Relaxed structures: R-3m NaInSe2(10-14) on P31c Si3N4(10-10)

4 cells of NaInSe2(10-14) on 3 of Si3N4(10-10), with [1-210] along [1-210]; the film is strained by +1.6% and −2.7% in the plane and +0.7% along its normal. The learned potential PET-MAD placed the film on the substrate, for up to three pairs of terminations. DFT then relaxed up to 6 Å on each side of the interface, with the rest of the substrate held and the rest of the film rigid, and the same atoms of each slab alone.

The interface (32 In, 144 N, 32 Na, 64 Se and 108 Si atoms), relaxed in r2SCAN+rVV10:
380
Lattice="0 7.7442 0 -16.8408 0 0 0 0 56" pbc="T T F"
Si -11.271 0.753 6.847
Si -5.657 0.753 6.847
Si -0.043 0.753 6.847
N -15.243 1.053 6.989
N -9.63 1.053 6.989
N -4.016 1.053 6.989
N -14.652 3.832 7.124
N -9.039 3.832 7.124
N -3.425 3.832 7.124
N -12.565 1.631 7.319
N -6.952 1.631 7.319
N -1.338 1.631 7.319
N -16.761 6.882 7.339
N -11.148 6.882 7.339
N -5.534 6.882 7.339
Si -14.201 2.337 7.471
Si -8.588 2.337 7.471
Si -2.974 2.337 7.471
N -13.89 6.314 7.696
N -8.276 6.314 7.696
N -2.663 6.314 7.696
Si -15.16 7.311 7.95
Si -9.547 7.311 7.95
Si -3.933 7.311 7.95
Si -14.182 4.718 8.439
Si -8.569 4.718 8.439
Si -2.955 4.718 8.439
Si -12.386 6.425 8.458
Si -6.773 6.425 8.458
Si -1.159 6.425 8.458
Si -12.435 1.581 9.137
Si -6.821 1.581 9.137
Si -1.208 1.581 9.137
N -12.495 4.861 9.135
N -6.881 4.861 9.135
N -1.267 4.861 9.135
N -13.948 2.305 9.288
N -8.334 2.305 9.288
N -2.721 2.305 9.288
N -16.674 2.429 9.626
N -11.06 2.429 9.626
N -5.447 2.429 9.626
N -15.256 7.73 9.619
N -12.379 7.704 9.633
N -9.642 7.73 9.619
N -6.766 7.704 9.633
N -4.028 7.73 9.619
N -1.152 7.704 9.633
N -15.373 4.974 9.753
N -9.76 4.974 9.753
N -4.146 4.974 9.753
Si -11.258 4.106 10.064
Si -5.645 4.106 10.064
Si -0.031 4.106 10.064
Si -15.241 1.611 10.15
Si -9.627 1.611 10.15
Si -4.014 1.611 10.15
Si -15.224 6.413 10.703
Si -9.611 6.413 10.703
Si -3.997 6.413 10.703
Si -12.399 7.4 11.305
Si -6.785 7.4 11.305
Si -1.172 7.4 11.305
N -16.618 6.506 11.724
N -13.823 6.502 11.701
N -11.004 6.506 11.724
N -8.209 6.502 11.701
N -5.39 6.506 11.724
N -2.595 6.502 11.701
N -11.543 3.872 11.796
N -5.929 3.872 11.796
N -0.316 3.872 11.796
N -15.311 1.687 11.872
N -9.697 1.687 11.872
N -4.083 1.687 11.872
N -12.504 1.158 12.177
N -6.89 1.158 12.177
N -1.277 1.158 12.177
Si -11.228 2.301 12.447
Si -5.615 2.301 12.447
Si -0.001 2.301 12.447
Si -11.228 5.221 12.831
Si -5.615 5.221 12.831
Si -0.001 5.221 12.831
Si -14.035 1.349 12.997
Si -8.422 1.349 12.997
Si -2.808 1.349 12.997
Si -14.035 6.173 13.381
Si -8.422 6.173 13.381
Si -2.808 6.173 13.381
N -15.311 5.03 13.651
N -9.697 5.03 13.651
N -4.083 5.03 13.651
N -14.35 0 14.032
N -8.736 0 14.032
N -3.123 0 14.032
N -12.504 5.559 13.957
N -6.89 5.559 13.957
N -1.277 5.559 13.957
N -16.623 2.664 14.134
N -11.01 2.664 14.134
N -5.396 2.664 14.134
N -13.816 2.628 14.154
N -8.203 2.628 14.154
N -2.589 2.628 14.154
Si -15.2 3.558 14.568
Si -9.587 3.558 14.568
Si -3.973 3.558 14.568
Si -12.394 2.557 15.146
Si -6.78 2.557 15.146
Si -1.166 2.557 15.146
Si -14.035 0.222 15.718
Si -8.422 0.222 15.718
Si -2.808 0.222 15.718
Si -12.394 5.501 15.689
Si -6.78 5.501 15.689
Si -1.166 5.501 15.689
N -12.504 1.028 15.962
N -6.89 1.028 15.962
N -1.277 1.028 15.962
N -13.816 6.324 16.246
N -8.203 6.324 16.246
N -2.589 6.324 16.246
N -15.197 3.872 16.267
N -12.39 3.872 16.267
N -9.584 3.872 16.267
N -6.777 3.872 16.267
N -3.97 3.872 16.267
N -1.163 3.872 16.267
N -16.623 6.324 16.288
N -11.01 6.324 16.288
N -5.396 6.324 16.288
N -15.311 1.028 16.573
N -9.697 1.028 16.573
N -4.083 1.028 16.573
Si -11.228 0.222 16.817
Si -5.615 0.222 16.817
Si -0.001 0.222 16.817
Si -15.2 5.501 16.845
Si -9.587 5.501 16.845
Si -3.973 5.501 16.845
Si -15.2 2.557 17.389
Si -9.587 2.557 17.389
Si -3.973 2.557 17.389
Si -12.394 3.558 17.967
Si -6.78 3.558 17.967
Si -1.166 3.558 17.967
N -16.623 2.628 18.38
N -11.01 2.628 18.38
N -5.396 2.628 18.38
N -13.816 2.664 18.401
N -8.203 2.664 18.401
N -2.589 2.664 18.401
N -11.543 0 18.503
N -5.929 0 18.503
N -0.316 0 18.503
N -15.311 5.559 18.578
N -9.697 5.559 18.578
N -4.083 5.559 18.578
N -12.504 5.03 18.883
N -6.89 5.03 18.883
N -1.277 5.03 18.883
Si -11.228 6.173 19.154
Si -5.615 6.173 19.154
Si -0.001 6.173 19.154
Si -11.228 1.349 19.538
Si -5.615 1.349 19.538
Si -0.001 1.349 19.538
Si -14.035 5.221 19.703
Si -8.422 5.221 19.703
Si -2.808 5.221 19.703
Si -14.035 2.301 20.087
Si -8.422 2.301 20.087
Si -2.808 2.301 20.087
N -15.311 1.158 20.358
N -9.697 1.158 20.358
N -4.083 1.158 20.358
N -12.477 1.73 20.676
N -6.869 1.728 20.663
N -1.253 1.725 20.672
N -14.336 3.881 20.757
N -8.712 3.884 20.78
N -3.138 3.879 20.75
N -16.625 6.519 20.831
N -13.815 6.5 20.834
N -11.015 6.513 20.838
N -8.2 6.507 20.822
N -5.398 6.497 20.834
N -2.581 6.51 20.822
Si -3.983 7.404 21.24
Si -15.201 7.409 21.254
Si -9.591 7.412 21.268
Si -12.407 6.418 21.85
Si -6.804 6.41 21.836
Si -1.179 6.428 21.826
Si -12.398 1.629 22.413
Si -6.81 1.643 22.391
Si -1.202 1.63 22.392
Si -14.016 4.113 22.458
Si -8.453 4.103 22.514
Si -2.867 4.113 22.456
N -1.312 4.922 22.684
N -12.542 4.964 22.798
N -6.945 4.978 22.824
N -6.823 0.003 22.881
N -1.184 0.003 22.93
N -13.847 2.448 22.912
N -2.616 2.457 22.916
N -15.254 7.71 22.934
N -12.473 7.741 22.916
N -9.575 7.703 22.947
N -3.936 7.722 22.905
N -8.247 2.435 22.951
N -5.489 2.347 23.232
N -16.716 2.423 23.242
N -11.124 2.292 23.34
N -15.319 4.883 23.33
N -4.042 4.918 23.414
Si -15.164 1.576 23.489
Si -9.586 1.566 23.546
Si -3.966 1.585 23.46
N -9.678 4.867 23.46
Si -0.057 4.229 23.652
Si -11.349 4.67 24.115
Si -5.712 4.717 24.089
Si -15.281 6.424 24.131
Si -3.952 6.492 24.12
Si -9.592 6.45 24.158
Si -12.432 7.331 24.597
Si -6.802 7.369 24.551
Si -1.18 7.398 24.62
N -5.5 6.351 24.836
N -11.145 6.296 24.861
Si -5.728 2.292 25.025
N -16.73 6.44 25.031
N -15.327 1.571 25.217
N -4.117 1.592 25.201
Si -11.427 2.22 25.162
Si -0.076 2.227 25.212
N -13.974 6.762 25.171
N -8.327 6.878 25.247
N -2.726 6.914 25.249
N -9.754 1.56 25.322
N -0.449 3.833 25.268
N -6.853 1.102 25.453
N -11.832 3.778 25.46
N -6.007 3.831 25.491
N -12.566 1.002 25.598
N -1.273 1.123 25.562
Si -8.441 0.717 26.018
Si -2.9 0.762 26.032
Si -14.216 0.546 26.076
Na -13.229 5.134 26.728
In -0.552 5.309 26.767
Na -5.843 5.618 27.014
Na -5.386 2.705 28.085
Se -2.854 4.905 28.089
Se -14.997 7.702 28.072
Se -7.932 0.572 28.28
Se -3.092 0.757 28.288
Se -16.022 3.887 28.481
Se -7.924 4.411 28.587
Na -13.662 2.359 28.809
In -1.544 2.829 28.838
Se -11.466 0.58 28.885
Se -11.647 4.488 28.994
In -9.681 6.324 29.043
In -9.748 2.586 29.053
Na -15.769 0.51 31.041
Na -15.806 4.548 31.398
Se -1.29 2.502 31.458
Se -4.991 2.577 31.494
Na -7.374 4.476 31.505
Se -1.323 6.442 31.497
Na -7.366 0.644 31.615
In -11.644 0.595 31.655
Se -13.586 2.526 31.745
Se -9.646 2.532 31.708
In -11.685 4.494 31.701
In -3.159 4.576 31.732
Se -9.616 6.437 31.692
Se -5.134 6.444 31.666
In -3.179 0.555 31.784
Se -13.565 6.432 31.782
Se -11.635 0.61 34.446
Se -3.215 0.61 34.446
Se -11.635 4.482 34.446
Se -3.215 4.482 34.446
In -13.568 2.567 34.525
Na -9.36 2.563 34.527
In -5.147 2.567 34.525
Na -0.939 2.563 34.527
In -13.568 6.44 34.525
Na -9.36 6.435 34.527
In -5.147 6.44 34.525
Na -0.939 6.435 34.527
Se -15.503 0.649 34.607
Se -7.083 0.649 34.607
Se -15.503 4.521 34.607
Se -7.083 4.521 34.607
Se -13.577 2.546 37.334
Se -5.156 2.546 37.334
Se -13.577 6.418 37.334
Se -5.156 6.418 37.334
In -15.509 0.631 37.413
Na -11.301 0.627 37.414
In -7.089 0.631 37.413
Na -2.881 0.627 37.414
In -15.509 4.503 37.413
Na -11.301 4.499 37.414
In -7.089 4.503 37.413
Na -2.881 4.499 37.414
Se -9.024 2.585 37.495
Se -0.604 2.585 37.495
Se -9.024 6.457 37.495
Se -0.604 6.457 37.495
Se -15.518 0.61 40.221
Se -7.098 0.61 40.221
Se -15.518 4.482 40.221
Se -7.098 4.482 40.221
Na -13.242 2.563 40.302
In -9.03 2.567 40.3
Na -4.822 2.563 40.302
In -0.61 2.567 40.3
Na -13.242 6.435 40.302
In -9.03 6.44 40.3
Na -4.822 6.435 40.302
In -0.61 6.44 40.3
Se -10.965 0.649 40.383
Se -2.545 0.649 40.383
Se -10.965 4.521 40.383
Se -2.545 4.521 40.383
Se -9.039 2.546 43.109
Se -0.618 2.546 43.109
Se -9.039 6.418 43.109
Se -0.618 6.418 43.109
Na -15.184 0.627 43.19
In -10.971 0.631 43.188
Na -6.763 0.627 43.19
In -2.551 0.631 43.188
Na -15.184 4.499 43.19
In -10.971 4.503 43.188
Na -6.763 4.499 43.19
In -2.551 4.503 43.188
Se -12.907 2.585 43.271
Se -4.486 2.585 43.271
Se -12.907 6.457 43.271
Se -4.486 6.457 43.271
Se -14.886 0.639 46.017
Se -11.004 0.637 45.998
Se -6.466 0.639 46.017
Se -2.583 0.637 45.998
Se -14.886 4.511 46.017
Se -11.004 4.509 45.998
Se -6.466 4.511 46.017
Se -2.583 4.509 45.998
In -12.92 2.574 46.095
Na -8.743 2.573 46.142
In -4.5 2.574 46.095
Na -0.323 2.573 46.142
In -12.92 6.446 46.095
Na -8.743 6.445 46.142
In -4.5 6.446 46.095
Na -0.323 6.445 46.142
In -15.048 0.639 48.684
In -6.628 0.639 48.684
In -15.048 4.511 48.684
In -6.628 4.511 48.684
Se -13.086 2.575 48.877
Se -4.666 2.575 48.877
Se -13.086 6.447 48.877
Se -4.666 6.447 48.877
Na -10.722 0.641 48.97
Na -2.301 0.641 48.97
Na -10.722 4.513 48.97
Na -2.301 4.513 48.97
Se -16.825 2.575 49.163
Se -8.405 2.575 49.163
Se -16.825 6.447 49.163
Se -8.405 6.447 49.163

The strained slab of R-3m NaInSe2(10-14) alone (32 In, 32 Na and 64 Se atoms), relaxed in r2SCAN+rVV10:
128
Lattice="0 7.7442 0 -16.8408 0 0 0 0 34.56" pbc="T T F"
Se -16.183 0.617 6.971
Se -7.762 0.618 6.97
Se -16.184 4.49 6.973
Se -7.763 4.49 6.973
Na -13.86 2.562 7.178
Na -5.437 2.562 7.179
Na -13.862 6.431 7.18
Na -5.439 6.429 7.179
Se -11.5 0.628 7.268
Se -3.077 0.628 7.268
Se -11.499 4.499 7.267
Se -3.077 4.5 7.27
In -9.534 2.557 7.46
In -1.114 2.557 7.458
In -9.535 6.429 7.46
In -1.114 6.428 7.457
Na -15.831 0.625 9.995
In -11.657 0.624 10.045
Na -7.41 0.625 9.992
In -3.237 0.625 10.045
Na -15.833 4.497 10
In -11.656 4.497 10.045
Na -7.412 4.499 9.997
In -3.236 4.497 10.045
Se -13.574 2.565 10.142
Se -9.69 2.558 10.125
Se -5.154 2.565 10.142
Se -1.269 2.559 10.125
Se -13.575 6.435 10.142
Se -9.689 6.431 10.126
Se -5.154 6.436 10.142
Se -1.27 6.431 10.125
Se -11.675 0.614 12.873
Se -3.254 0.614 12.873
Se -11.675 4.486 12.873
Se -3.254 4.486 12.873
Se -15.542 0.653 13.034
Se -7.122 0.653 13.034
In -13.607 2.572 12.951
Na -9.399 2.567 12.954
In -5.187 2.572 12.951
Na -0.979 2.567 12.954
Se -15.542 4.525 13.034
Se -7.122 4.525 13.034
In -13.607 6.444 12.951
Na -9.399 6.44 12.954
In -5.187 6.444 12.951
Na -0.979 6.44 12.954
In -15.549 0.635 15.839
Na -11.34 0.631 15.841
In -7.128 0.635 15.839
Na -2.92 0.631 15.841
Se -13.616 2.55 15.76
Se -5.196 2.55 15.76
In -15.549 4.508 15.839
Na -11.34 4.504 15.841
In -7.128 4.508 15.839
Na -2.92 4.504 15.841
Se -13.616 6.422 15.76
Se -5.196 6.422 15.76
Se -9.063 2.589 15.922
Se -0.643 2.589 15.922
Se -9.063 6.461 15.922
Se -0.643 6.461 15.922
Se -15.557 0.614 18.648
Se -7.137 0.614 18.648
Se -15.557 4.486 18.648
Se -7.137 4.486 18.648
Na -13.282 2.567 18.729
In -9.069 2.572 18.727
Na -4.861 2.567 18.729
In -0.649 2.572 18.727
Na -13.282 6.44 18.729
In -9.069 6.444 18.727
Na -4.861 6.44 18.729
In -0.649 6.444 18.727
Se -11.005 0.653 18.81
Se -2.584 0.653 18.81
Se -11.005 4.525 18.81
Se -2.584 4.525 18.81
Se -9.078 2.55 21.536
Se -0.658 2.55 21.536
Se -9.078 6.422 21.536
Se -0.658 6.422 21.536
Na -15.223 0.631 21.617
In -11.011 0.635 21.615
Na -6.803 0.631 21.617
In -2.59 0.635 21.615
Na -15.223 4.504 21.617
In -11.011 4.508 21.615
Na -6.803 4.504 21.617
In -2.59 4.508 21.615
Se -12.946 2.589 21.698
Se -4.526 2.589 21.698
Se -12.946 6.461 21.698
Se -4.526 6.461 21.698
Se -14.926 0.643 24.444
Se -11.043 0.641 24.424
Se -6.505 0.643 24.444
Se -2.623 0.641 24.424
Se -14.926 4.515 24.444
Se -11.043 4.513 24.424
Se -6.505 4.515 24.444
Se -2.623 4.513 24.424
In -12.959 2.578 24.522
In -4.539 2.578 24.522
In -12.959 6.45 24.522
In -4.539 6.45 24.522
Na -8.782 2.577 24.569
Na -0.362 2.577 24.569
Na -8.782 6.449 24.569
Na -0.362 6.449 24.569
In -15.088 0.643 27.111
In -6.667 0.643 27.111
In -15.088 4.516 27.111
In -6.667 4.516 27.111
Se -13.125 2.579 27.304
Se -4.705 2.579 27.304
Se -13.125 6.451 27.304
Se -4.705 6.451 27.304
Na -10.761 0.645 27.397
Na -2.341 0.645 27.397
Na -10.761 4.517 27.397
Na -2.341 4.517 27.397
Se -8.444 2.579 27.59
Se -0.023 2.579 27.59
Se -8.444 6.452 27.59
Se -0.023 6.452 27.59

The interface (32 In, 144 N, 32 Na, 64 Se and 108 Si atoms), relaxed in r2SCAN+rVV10:
380
Lattice="0 7.7442 0 -16.8408 0 0 0 0 57.6" pbc="T T F"
N -15.998 6.242 7.24
N -10.384 6.242 7.24
N -4.771 6.242 7.24
N -15.323 1.291 7.423
N -9.709 1.291 7.423
N -4.096 1.291 7.423
N -14.057 3.973 7.821
N -8.443 3.973 7.821
N -2.829 3.973 7.821
Si -16.163 0.008 7.931
Si -10.549 0.008 7.931
Si -4.936 0.008 7.931
Si -15.002 5.329 8.123
Si -9.388 5.329 8.123
Si -3.775 5.329 8.123
Si -15.087 2.566 8.432
Si -9.474 2.566 8.432
Si -3.86 2.566 8.432
Si -12.681 3.574 9.09
Si -7.068 3.574 9.09
Si -1.454 3.574 9.09
N -16.703 2.799 9.327
N -11.09 2.799 9.327
N -5.476 2.799 9.327
N -11.396 0 9.473
N -5.782 0 9.473
N -0.168 0 9.473
N -13.826 2.407 9.63
N -8.212 2.407 9.63
N -2.599 2.407 9.63
N -15.297 5.553 9.796
N -9.683 5.553 9.796
N -4.07 5.553 9.796
N -12.568 5.07 9.995
N -6.954 5.07 9.995
N -1.34 5.07 9.995
Si -11.244 6.179 10.25
Si -5.631 6.179 10.25
Si -0.017 6.179 10.25
Si -11.261 1.431 10.518
Si -5.647 1.431 10.518
Si -0.034 1.431 10.518
Si -14.044 5.232 10.913
Si -8.431 5.232 10.913
Si -2.817 5.232 10.913
Si -14.056 2.238 11.28
Si -8.442 2.238 11.28
Si -2.828 2.238 11.28
N -15.398 1.181 11.492
N -9.785 1.181 11.492
N -4.171 1.181 11.492
N -12.493 1.651 11.779
N -6.88 1.651 11.779
N -1.266 1.651 11.779
N -14.347 3.848 11.883
N -8.733 3.848 11.883
N -3.12 3.848 11.883
N -16.66 6.541 11.938
N -11.046 6.541 11.938
N -5.433 6.541 11.938
N -13.847 6.516 12.032
N -8.233 6.516 12.032
N -2.62 6.516 12.032
Si -15.254 7.454 12.394
Si -9.64 7.454 12.394
Si -4.027 7.454 12.394
Si -12.394 6.429 12.979
Si -6.78 6.429 12.979
Si -1.166 6.429 12.979
Si -12.394 1.629 13.523
Si -6.78 1.629 13.523
Si -1.166 1.629 13.523
Si -14.035 4.094 13.551
Si -8.422 4.094 13.551
Si -2.808 4.094 13.551
N -12.504 4.9 13.796
N -6.89 4.9 13.796
N -1.277 4.9 13.796
N -15.197 0 14.101
N -12.39 0 14.101
N -9.584 0 14.101
N -6.777 0 14.101
N -3.97 0 14.101
N -1.163 0 14.101
N -16.623 2.452 14.122
N -13.816 2.452 14.08
N -11.01 2.452 14.122
N -8.203 2.452 14.08
N -5.396 2.452 14.122
N -2.589 2.452 14.08
N -15.311 4.9 14.406
N -9.697 4.9 14.406
N -4.083 4.9 14.406
Si -15.2 1.629 14.679
Si -9.587 1.629 14.679
Si -3.973 1.629 14.679
Si -11.228 4.094 14.65
Si -5.615 4.094 14.65
Si -0.001 4.094 14.65
Si -15.2 6.429 15.222
Si -9.587 6.429 15.222
Si -3.973 6.429 15.222
Si -12.394 7.431 15.8
Si -6.78 7.431 15.8
Si -1.166 7.431 15.8
N -16.623 6.5 16.214
N -13.816 6.536 16.235
N -11.01 6.5 16.214
N -8.203 6.536 16.235
N -5.396 6.5 16.214
N -2.589 6.536 16.235
N -11.543 3.872 16.336
N -5.929 3.872 16.336
N -0.316 3.872 16.336
N -15.311 1.687 16.412
N -9.697 1.687 16.412
N -4.083 1.687 16.412
N -12.504 1.158 16.717
N -6.89 1.158 16.717
N -1.277 1.158 16.717
Si -11.228 2.301 16.987
Si -5.615 2.301 16.987
Si -0.001 2.301 16.987
Si -11.228 5.221 17.371
Si -5.615 5.221 17.371
Si -0.001 5.221 17.371
Si -14.035 1.349 17.537
Si -8.422 1.349 17.537
Si -2.808 1.349 17.537
Si -14.035 6.173 17.921
Si -8.422 6.173 17.921
Si -2.808 6.173 17.921
N -15.311 5.03 18.192
N -9.697 5.03 18.192
N -4.083 5.03 18.192
N -12.504 5.559 18.497
N -6.89 5.559 18.497
N -1.277 5.559 18.497
N -14.35 0 18.572
N -8.736 0 18.572
N -3.123 0 18.572
N -13.816 2.628 18.695
N -8.203 2.628 18.695
N -2.589 2.628 18.695
N -16.623 2.664 18.674
N -11.01 2.664 18.674
N -5.396 2.664 18.674
Si -15.2 3.558 19.108
Si -9.587 3.558 19.108
Si -3.973 3.558 19.108
Si -12.394 2.557 19.686
Si -6.78 2.557 19.686
Si -1.166 2.557 19.686
Si -12.394 5.501 20.229
Si -6.78 5.501 20.229
Si -1.166 5.501 20.229
Si -14.035 0.222 20.258
Si -8.422 0.222 20.258
Si -2.808 0.222 20.258
N -12.504 1.028 20.502
N -6.89 1.028 20.502
N -1.277 1.028 20.502
N -15.197 3.872 20.808
N -12.39 3.872 20.808
N -9.584 3.872 20.808
N -6.777 3.872 20.808
N -3.97 3.872 20.808
N -1.163 3.872 20.808
N -16.623 6.324 20.828
N -13.816 6.324 20.787
N -11.01 6.324 20.828
N -8.203 6.324 20.787
N -5.396 6.324 20.828
N -2.589 6.324 20.787
N -15.311 1.028 21.113
N -9.697 1.028 21.113
N -4.083 1.028 21.113
Si -11.228 0.222 21.357
Si -5.615 0.222 21.357
Si -0.001 0.222 21.357
Si -15.2 5.501 21.386
Si -9.587 5.501 21.386
Si -3.973 5.501 21.386
Si -15.232 2.561 21.946
Si -9.618 2.565 21.928
Si -4 2.569 21.901
Si -12.456 3.556 22.501
Si -6.869 3.582 22.506
Si -1.194 3.599 22.53
N -5.456 2.648 22.848
N -16.657 2.642 22.939
N -11.059 2.623 22.885
N -2.632 2.697 22.918
N -13.87 2.669 22.99
N -8.284 2.702 23.003
N -11.502 7.71 23.027
N -5.966 7.715 23.012
N -0.27 0.003 23.075
N -9.671 5.498 23.129
N -4.106 5.541 23.084
N -15.304 5.515 23.179
N -12.55 5.04 23.354
N -7.001 5.04 23.411
N -1.313 5.073 23.478
Si -11.227 6.096 23.609
Si -5.672 6.1 23.592
Si -16.821 6.172 23.774
Si -5.677 1.367 23.949
Si -11.245 1.341 24.007
Si -0.015 1.367 24.116
Si -13.987 5.246 24.348
Si -2.868 5.326 24.284
Si -8.459 5.282 24.411
Si -2.892 2.344 24.575
Si -14.03 2.325 24.696
Si -8.46 2.375 24.703
N -4.194 1.215 24.849
N -15.359 1.228 25.033
N -9.769 1.241 24.965
N -12.507 1.598 25.131
N -6.903 1.714 25.093
N -1.353 1.768 25.166
N -5.436 6.244 25.24
N -3.165 3.919 25.279
N -10.964 6.265 25.258
N -13.759 6.622 25.409
N -2.743 6.665 25.417
N -14.022 3.872 25.467
N -16.654 6.517 25.479
N -8.262 6.692 25.535
N -8.553 3.907 25.557
Si -4.285 7.44 25.716
Si -9.84 7.444 25.814
Si -15.209 7.441 25.921
Si -12.257 6.454 26.406
Si -6.677 6.521 26.408
Si -1.294 6.535 26.497
Si -6.378 1.567 26.687
Si -12.012 1.491 26.753
Si -1.571 1.469 26.848
Si -2.514 3.968 26.855
N -5.572 0.133 26.972
N -11.163 0.07 27.089
Si -13.382 3.972 27.17
Si -7.961 4.025 27.284
N -1.125 0.092 27.516
N -1.654 5.193 27.45
N -2.628 2.488 27.564
N -12.533 5.333 27.566
N -6.997 5.394 27.576
N -7.164 2.537 27.711
N -12.577 2.594 27.768
Se -14.809 0.003 28.234
Se -15.443 3.865 28.27
Se -9.265 4.141 29.224
Na -11.228 6.219 29.236
Na -3.119 5.953 29.349
Na -3.278 1.988 29.741
Na -11.251 2.202 29.7
In -16.303 5.843 29.794
In -7.05 5.891 29.758
Se -8.986 0.215 29.885
In -16.206 1.979 29.928
In -6.978 2.055 29.939
Se -5.262 0.044 30.177
Se -5.233 4.005 30.157
Se -1.117 0.071 30.366
Se -1.227 3.908 30.387
Se -15.573 5.859 32.505
In -9.174 0.087 32.63
Se -15.531 1.998 32.553
Se -7.377 5.851 32.703
Se -11.139 2.038 32.802
Se -7.359 2.088 32.76
Se -11.145 5.896 32.803
Na -13.403 0.051 32.924
Na -5.003 0.059 32.943
Na -13.395 3.968 32.895
Na -4.962 3.966 32.925
In -0.784 0.052 32.965
In -9.218 3.98 33.012
In -0.827 3.954 32.953
Se -2.725 1.991 33.091
Se -2.732 5.892 33.094
Se -9.199 0.092 35.682
Se -0.778 0.092 35.682
Se -9.199 3.964 35.682
Se -0.778 3.964 35.682
Se -13.066 0.053 35.844
Se -4.646 0.053 35.844
Na -15.343 2.011 35.763
In -11.131 2.007 35.761
Na -6.923 2.011 35.763
In -2.711 2.007 35.761
Se -13.066 3.925 35.844
Se -4.646 3.925 35.844
Na -15.343 5.883 35.763
In -11.131 5.879 35.761
Na -6.923 5.883 35.763
In -2.711 5.879 35.761
In -13.072 0.071 38.649
In -4.652 0.071 38.649
Se -11.14 2.028 38.57
Se -2.72 2.028 38.57
In -13.072 3.943 38.649
In -4.652 3.943 38.649
Se -11.14 5.9 38.57
Se -2.72 5.9 38.57
Na -8.864 0.075 38.651
Na -0.444 0.075 38.651
Se -15.008 1.989 38.731
Se -6.587 1.989 38.731
Na -8.864 3.947 38.651
Na -0.444 3.947 38.651
Se -15.008 5.862 38.731
Se -6.587 5.862 38.731
Se -13.081 0.092 41.458
Se -4.661 0.092 41.458
In -15.014 2.007 41.537
Na -10.806 2.011 41.539
In -6.593 2.007 41.537
Na -2.385 2.011 41.539
Se -13.081 3.964 41.458
Se -4.661 3.964 41.458
In -15.014 5.879 41.537
Na -10.806 5.883 41.539
In -6.593 5.879 41.537
Na -2.385 5.883 41.539
Se -8.529 0.053 41.619
Se -0.108 0.053 41.619
Se -8.529 3.925 41.619
Se -0.108 3.925 41.619
Se -15.023 2.028 44.346
Se -6.602 2.028 44.346
Se -15.023 5.9 44.346
Se -6.602 5.9 44.346
Na -12.747 0.075 44.427
In -8.535 0.071 44.425
Na -4.327 0.075 44.427
In -0.114 0.071 44.425
Na -12.747 3.947 44.427
In -8.535 3.943 44.425
Na -4.327 3.947 44.427
In -0.114 3.943 44.425
Se -10.47 1.989 44.507
Se -2.05 1.989 44.507
Se -10.47 5.862 44.507
Se -2.05 5.862 44.507
Se -8.567 0.065 47.234
Se -0.147 0.065 47.234
Se -8.567 3.937 47.234
Se -0.147 3.937 47.234
Se -12.45 0.063 47.254
Se -4.029 0.063 47.254
In -10.483 2 47.331
In -2.063 2 47.331
Se -12.45 3.935 47.254
Se -4.029 3.935 47.254
In -10.483 5.872 47.331
In -2.063 5.872 47.331
Na -14.727 2.001 47.379
Na -6.306 2.001 47.379
Na -14.727 5.873 47.379
Na -6.306 5.873 47.379
In -12.612 0.063 49.92
In -4.191 0.063 49.92
In -12.612 3.935 49.92
In -4.191 3.935 49.92
Se -10.649 1.999 50.113
Se -2.229 1.999 50.113
Se -10.649 5.871 50.113
Se -2.229 5.871 50.113
Na -16.705 0.061 50.207
Na -8.285 0.061 50.207
Na -16.705 3.933 50.207
Na -8.285 3.933 50.207
Se -14.388 1.999 50.399
Se -5.968 1.999 50.399
Se -14.388 5.871 50.399
Se -5.968 5.871 50.399
